Relaxed structures from a DFT study of La in place of Zn at the 180° domain wall on (21-30) in wurtzite ZnO

They can include metastable forms and reference structures, such as a clean host or a free molecule. Learned potentials proposed many of the starting structures, and made any amorphous part.

The defect with the wall at one place (LaO108Zn107, charge +1), relaxed in r2SCAN+rVV10:
216
Lattice="10.3901 0 0 0 8.5351 0 -0.0003 3.0373 28.6637" pbc="T T T"
O 8.068 0.249 0.391
O 2.877 0.251 0.393
Zn 4.902 0.259 0.4
Zn 10.095 0.258 0.395
O 0.278 2.063 0.747
Zn 2.304 2.055 0.756
O 5.473 2.066 0.753
Zn 7.498 2.054 0.755
O 2.877 5.746 1.461
Zn 4.9 5.745 1.471
O 8.068 5.743 1.46
Zn 10.092 5.746 1.462
O 0.3 7.565 1.785
Zn 2.271 7.563 1.776
O 5.495 7.567 1.793
Zn 7.466 7.562 1.777
O 2.897 2.692 2.499
Zn 4.865 2.69 2.489
O 8.089 2.691 2.501
Zn 10.058 2.689 2.479
O 0.301 4.51 2.835
Zn 2.27 4.517 2.832
Zn 7.463 4.516 2.836
O 5.494 4.511 2.852
O 2.894 8.178 3.546
Zn 4.861 8.179 3.545
O 8.087 8.177 3.55
Zn 10.055 8.178 3.535
O 0.297 1.464 3.886
Zn 2.265 1.465 3.889
O 5.491 1.468 3.902
Zn 7.459 1.465 3.893
O 2.895 5.13 4.598
Zn 4.861 5.128 4.598
O 8.085 5.127 4.607
Zn 10.052 5.13 4.574
O 0.294 6.95 4.94
Zn 2.266 6.955 4.934
Zn 7.46 6.955 4.941
O 5.49 6.955 4.953
Zn 4.862 2.074 5.648
Zn 10.054 2.07 5.627
O 2.893 2.075 5.655
O 8.084 2.076 5.663
O 0.297 3.896 5.965
Zn 2.266 3.902 5.978
O 5.487 3.902 6.006
Zn 7.453 3.902 5.99
O 2.888 7.564 6.706
Zn 4.857 7.564 6.697
O 8.082 7.561 6.718
Zn 10.053 7.558 6.683
O 0.293 0.846 7.036
Zn 2.263 0.854 7.042
Zn 7.453 0.854 7.049
O 5.484 0.855 7.069
O 2.89 4.515 7.746
Zn 4.857 4.514 7.745
Zn 10.037 4.517 7.683
O 8.071 4.515 7.769
O 0.287 6.324 8.095
Zn 2.259 6.336 8.087
O 5.477 6.342 8.119
Zn 7.444 6.342 8.103
O 2.878 1.467 8.821
Zn 4.848 1.466 8.809
O 8.076 1.461 8.83
Zn 10.047 1.454 8.77
O 0.278 3.292 9.086
Zn 2.247 3.296 9.123
Zn 7.447 3.289 9.15
O 5.48 3.294 9.171
Zn 10.032 6.911 9.828
O 2.87 6.941 9.865
O 8.066 6.939 9.889
Zn 4.84 6.951 9.857
O 0.278 8.731 10.161
Zn 2.249 8.767 10.194
O 5.47 8.778 10.231
Zn 7.435 8.768 10.205
Zn 10.021 3.929 10.784
O 2.868 3.94 10.889
Zn 4.832 3.938 10.888
O 8.056 3.886 10.955
O 0.239 5.729 11.319
Zn 2.221 5.748 11.267
O 5.474 5.745 11.29
Zn 7.441 5.728 11.287
Zn 10.009 9.352 11.86
O 2.869 9.352 11.978
Zn 4.834 9.356 11.98
O 8.044 9.404 11.995
O 0.358 2.622 12.066
Zn 2.339 2.662 12.238
O 5.337 2.693 12.344
Zn 7.291 2.664 12.279
O 2.857 6.377 13.02
Zn 4.823 6.375 13.016
Zn 10.025 6.484 13.026
O 8.059 6.315 13.076
Zn 2.211 8.194 13.407
O 5.48 8.18 13.415
Zn 7.445 8.164 13.397
O 0.233 8.304 13.414
O 2.693 3.299 14.109
Zn 4.745 3.301 14.115
O 7.785 3.272 14.107
La 10.09 3.303 14.118
O 5.349 5.137 14.465
Zn 2.351 5.227 14.502
Zn 7.304 5.158 14.485
O 0.367 5.433 14.528
O 2.872 8.724 15.178
Zn 4.841 8.734 15.189
O 8.064 8.778 15.17
Zn 10.037 8.7 15.266
Zn 7.29 1.996 15.509
O 5.28 2.079 15.54
Zn 2.425 2.021 15.606
O 0.37 1.911 15.725
O 8.063 5.697 16.198
O 2.875 5.752 16.276
Zn 4.896 5.773 16.263
Zn 10.091 5.803 16.331
Zn 7.514 7.524 16.591
Zn 2.288 7.558 16.636
O 5.495 7.571 16.593
O 0.261 7.579 16.693
O 7.491 2.637 17.343
O 2.424 2.683 17.43
Zn 5.455 2.689 17.427
Zn 0.413 2.657 17.543
Zn 8.081 4.436 17.737
O 10.126 4.458 17.732
Zn 2.944 4.507 17.798
O 4.967 4.52 17.752
O 7.563 8.149 18.435
O 2.353 8.176 18.48
Zn 5.54 8.164 18.483
Zn 0.333 8.195 18.558
O 4.942 9.981 18.812
Zn 8.128 9.985 18.774
Zn 2.979 9.976 18.852
O 10.099 9.998 18.867
Zn 0.342 5.109 19.503
O 2.312 5.123 19.51
Zn 5.568 5.122 19.518
O 7.536 5.102 19.471
Zn 2.957 6.942 19.874
O 4.927 6.941 19.85
Zn 8.146 6.933 19.851
O 10.115 6.923 19.875
O 7.525 10.598 20.537
Zn 0.355 10.61 20.631
O 2.323 10.61 20.575
Zn 5.561 10.609 20.586
Zn 2.952 3.901 20.926
O 4.921 3.899 20.897
Zn 8.147 3.888 20.908
O 10.115 3.903 20.909
Zn 0.354 7.546 21.643
O 7.515 7.547 21.595
O 2.322 7.557 21.616
Zn 5.548 7.557 21.626
Zn 2.949 9.38 21.985
O 4.918 9.382 21.96
Zn 8.138 9.376 21.959
O 10.108 9.367 21.983
O 7.511 4.506 22.647
Zn 0.348 4.511 22.678
O 2.318 4.512 22.665
Zn 5.543 4.508 22.671
Zn 2.947 6.336 23.03
O 4.915 6.333 23.01
Zn 8.136 6.332 23.017
O 10.105 6.329 23.024
Zn 0.344 9.991 23.746
O 2.314 9.996 23.727
Zn 5.541 9.994 23.732
O 7.51 9.992 23.708
Zn 2.945 3.287 24.071
O 4.912 3.286 24.059
Zn 8.138 3.284 24.059
O 10.106 3.285 24.061
Zn 0.344 6.947 24.783
O 2.313 6.947 24.773
Zn 5.54 6.948 24.775
O 7.508 6.944 24.763
Zn 2.945 8.769 25.129
O 4.912 8.77 25.121
Zn 8.136 8.768 25.118
O 10.103 8.767 25.129
Zn 0.339 3.898 25.827
O 2.309 3.904 25.817
Zn 5.536 3.899 25.826
O 7.505 3.902 25.808
Zn 2.94 5.724 26.183
O 4.909 5.723 26.168
Zn 8.133 5.723 26.177
O 10.101 5.72 26.171
Zn 0.339 9.39 26.892
O 2.309 9.387 26.879
Zn 5.533 9.39 26.889
O 7.503 9.385 26.871
Zn 2.906 11.207 27.196
O 4.93 11.209 27.204
Zn 8.099 11.207 27.191
O 10.122 11.207 27.203
O 7.526 6.348 27.914
Zn 0.305 6.361 27.91
O 2.332 6.351 27.918
Zn 5.5 6.361 27.911
Zn 2.905 8.158 28.267
O 4.932 8.167 28.275
Zn 8.094 8.157 28.263
O 10.12 8.164 28.27

The defect with the wall at one place (LaO108Zn107, charge +1), relaxed in r2SCAN+rVV10:
216
Lattice="10.3901 0 0 0 8.5351 0 -0.0003 3.0373 28.6637" pbc="T T T"
O 2.882 0.243 0.392
O 8.073 0.243 0.393
Zn 4.908 0.251 0.399
Zn 10.1 0.252 0.398
O 0.284 2.058 0.747
Zn 2.31 2.048 0.753
Zn 7.503 2.049 0.754
O 5.477 2.06 0.75
O 2.882 5.739 1.46
Zn 4.905 5.738 1.47
O 8.072 5.737 1.462
Zn 10.097 5.74 1.465
O 0.305 7.559 1.789
Zn 2.276 7.556 1.776
O 5.499 7.56 1.794
Zn 7.47 7.556 1.78
O 2.901 2.686 2.497
Zn 4.869 2.684 2.487
O 8.093 2.686 2.501
Zn 10.063 2.684 2.48
O 0.304 4.504 2.839
Zn 2.274 4.511 2.833
Zn 7.466 4.511 2.839
O 5.498 4.506 2.854
O 2.897 8.173 3.546
Zn 4.864 8.174 3.545
Zn 10.058 8.173 3.538
O 8.09 8.172 3.552
O 0.299 1.459 3.888
Zn 2.268 1.46 3.889
O 5.494 1.463 3.902
Zn 7.462 1.461 3.895
O 2.897 5.126 4.6
Zn 4.864 5.125 4.599
O 8.087 5.124 4.61
Zn 10.054 5.126 4.577
O 0.296 6.947 4.945
Zn 2.267 6.951 4.936
Zn 7.462 6.952 4.945
O 5.492 6.951 4.956
Zn 4.863 2.072 5.646
Zn 10.055 2.068 5.628
O 2.894 2.073 5.654
O 8.085 2.075 5.664
O 0.297 3.894 5.971
Zn 2.266 3.9 5.981
O 5.487 3.899 6.009
Zn 7.454 3.9 5.995
O 2.888 7.563 6.708
Zn 4.857 7.563 6.699
O 8.082 7.561 6.721
Zn 10.052 7.558 6.687
O 0.292 0.847 7.04
Zn 2.262 0.854 7.042
O 5.483 0.855 7.069
Zn 7.452 0.854 7.052
O 2.889 4.516 7.748
Zn 4.856 4.515 7.747
Zn 10.035 4.519 7.687
O 8.069 4.516 7.773
O 0.285 6.326 8.1
Zn 2.257 6.337 8.089
O 5.474 6.342 8.122
Zn 7.441 6.343 8.107
O 2.875 1.471 8.819
Zn 4.845 1.47 8.807
O 8.074 1.466 8.831
Zn 10.043 1.46 8.771
O 0.274 3.296 9.094
Zn 2.244 3.299 9.127
O 5.477 3.296 9.175
Zn 7.443 3.293 9.158
Zn 10.028 6.917 9.832
O 2.866 6.944 9.867
O 8.062 6.945 9.892
Zn 4.837 6.953 9.86
O 0.274 8.737 10.163
Zn 2.244 8.771 10.19
O 5.466 8.781 10.228
Zn 7.431 8.775 10.206
Zn 10.013 3.939 10.789
O 2.863 3.945 10.892
Zn 4.827 3.942 10.892
O 8.048 3.895 10.963
O 0.232 5.738 11.325
O 5.469 5.749 11.295
Zn 7.436 5.738 11.293
Zn 2.214 5.752 11.268
Zn 10.001 9.362 11.858
O 2.863 9.36 11.972
Zn 4.828 9.361 11.974
O 8.038 9.417 11.994
O 0.35 2.632 12.072
Zn 2.332 2.669 12.242
O 5.329 2.697 12.347
Zn 7.284 2.675 12.295
O 2.847 6.381 13.023
Zn 4.816 6.375 13.024
Zn 10.019 6.491 13.036
O 8.051 6.334 13.081
Zn 2.206 8.201 13.397
O 5.473 8.184 13.406
Zn 7.437 8.186 13.401
O 0.228 8.317 13.415
O 2.68 3.295 14.115
Zn 4.734 3.298 14.117
O 7.785 3.286 14.114
La 10.081 3.303 14.12
O 5.331 5.137 14.472
Zn 2.334 5.226 14.493
Zn 7.284 5.168 14.471
O 0.351 5.43 14.531
O 2.869 8.732 15.166
Zn 4.837 8.741 15.176
O 8.059 8.8 15.17
Zn 10.027 8.699 15.262
O 5.347 2.075 15.531
Zn 2.352 2.014 15.625
Zn 7.304 2.038 15.586
O 0.375 1.913 15.766
O 8.066 5.702 16.199
O 2.885 5.737 16.283
Zn 4.852 5.745 16.301
Zn 10.032 5.794 16.353
Zn 7.487 7.54 16.563
Zn 2.283 7.559 16.61
O 5.471 7.562 16.574
O 0.26 7.571 16.677
O 2.882 2.7 17.338
Zn 4.9 2.719 17.331
O 8.073 2.662 17.259
Zn 10.113 2.67 17.439
O 5.495 4.517 17.649
Zn 7.517 4.481 17.643
O 0.257 4.503 17.653
Zn 2.298 4.504 17.671
O 7.542 8.142 18.416
Zn 0.337 8.198 18.535
O 2.358 8.174 18.457
Zn 5.514 8.168 18.456
O 4.963 9.982 18.806
Zn 8.071 9.953 18.822
Zn 2.938 9.97 18.857
O 10.094 9.971 18.904
O 2.336 5.123 19.513
Zn 5.542 5.124 19.534
O 7.565 5.108 19.487
Zn 0.322 5.125 19.553
O 4.927 6.941 19.836
Zn 8.145 6.936 19.838
Zn 2.957 6.937 19.855
O 10.115 6.938 19.868
Zn 0.361 10.609 20.628
O 2.328 10.609 20.573
Zn 5.545 10.606 20.574
O 7.511 10.603 20.554
Zn 2.954 3.904 20.912
O 4.922 3.898 20.895
Zn 8.146 3.891 20.905
O 10.115 3.896 20.917
Zn 0.358 7.555 21.638
O 2.326 7.556 21.601
Zn 5.552 7.558 21.613
O 7.519 7.553 21.588
Zn 2.953 9.375 21.985
O 4.92 9.379 21.959
Zn 8.144 9.376 21.969
O 10.112 9.371 21.99
Zn 0.355 4.509 22.686
O 2.323 4.508 22.66
Zn 5.549 4.506 22.671
O 7.516 4.505 22.65
Zn 2.95 6.334 23.017
O 4.92 6.333 22.999
Zn 8.14 6.333 23.008
O 10.11 6.33 23.016
O 2.32 9.992 23.725
Zn 5.545 9.99 23.729
O 7.514 9.99 23.714
Zn 0.35 9.99 23.751
Zn 2.95 3.285 24.066
O 4.918 3.283 24.055
Zn 8.143 3.283 24.06
O 10.111 3.283 24.065
Zn 0.35 6.944 24.777
O 2.319 6.942 24.764
Zn 5.546 6.943 24.766
O 7.514 6.94 24.758
Zn 2.951 8.763 25.126
O 4.918 8.765 25.118
Zn 8.142 8.764 25.12
O 10.109 8.762 25.131
Zn 0.346 3.894 25.831
O 2.316 3.899 25.814
Zn 5.542 3.893 25.825
O 7.511 3.898 25.81
Zn 2.946 5.72 26.176
O 4.915 5.719 26.162
Zn 8.139 5.72 26.173
O 10.108 5.717 26.168
Zn 0.345 9.383 26.894
O 2.316 9.38 26.877
Zn 5.539 9.383 26.887
O 7.509 9.379 26.873
Zn 2.912 11.201 27.194
O 4.936 11.203 27.202
Zn 8.104 11.201 27.193
O 10.129 11.201 27.204
O 2.338 6.344 27.913
O 7.532 6.342 27.912
Zn 0.311 6.355 27.909
Zn 5.505 6.354 27.907
Zn 2.911 8.151 28.266
O 4.937 8.16 28.274
Zn 8.1 8.151 28.265
O 10.126 8.158 28.273
